Relaxed crystal structures

Ca3IrN (Pnma), relaxed in r2SCAN:
{"group": "Pbnm", "cell": {"a": 6.541, "b": 6.756, "c": 9.337}, "sites": [["Ca", "4c", 0.0893, 0.4766, 0.25], ["Ca", "8d", 0.6983, 0.2997, 0.0444], ["Ir", "4c", 0.9846, 0.0605, 0.25], ["N", "4b", 0, 0.5, 0]]}

Ca3SbN (P63/mmc), relaxed in r2SCAN:
{"group": "P6_3/mmc", "cell": {"a": 6.841, "c": 5.949}, "sites": [["Ca", "6h", 0.1523, 0.3046, 0.25], ["Sb", "2d", "1/3", "2/3", 0.75], ["N", "2a", 0, 0, 0]]}
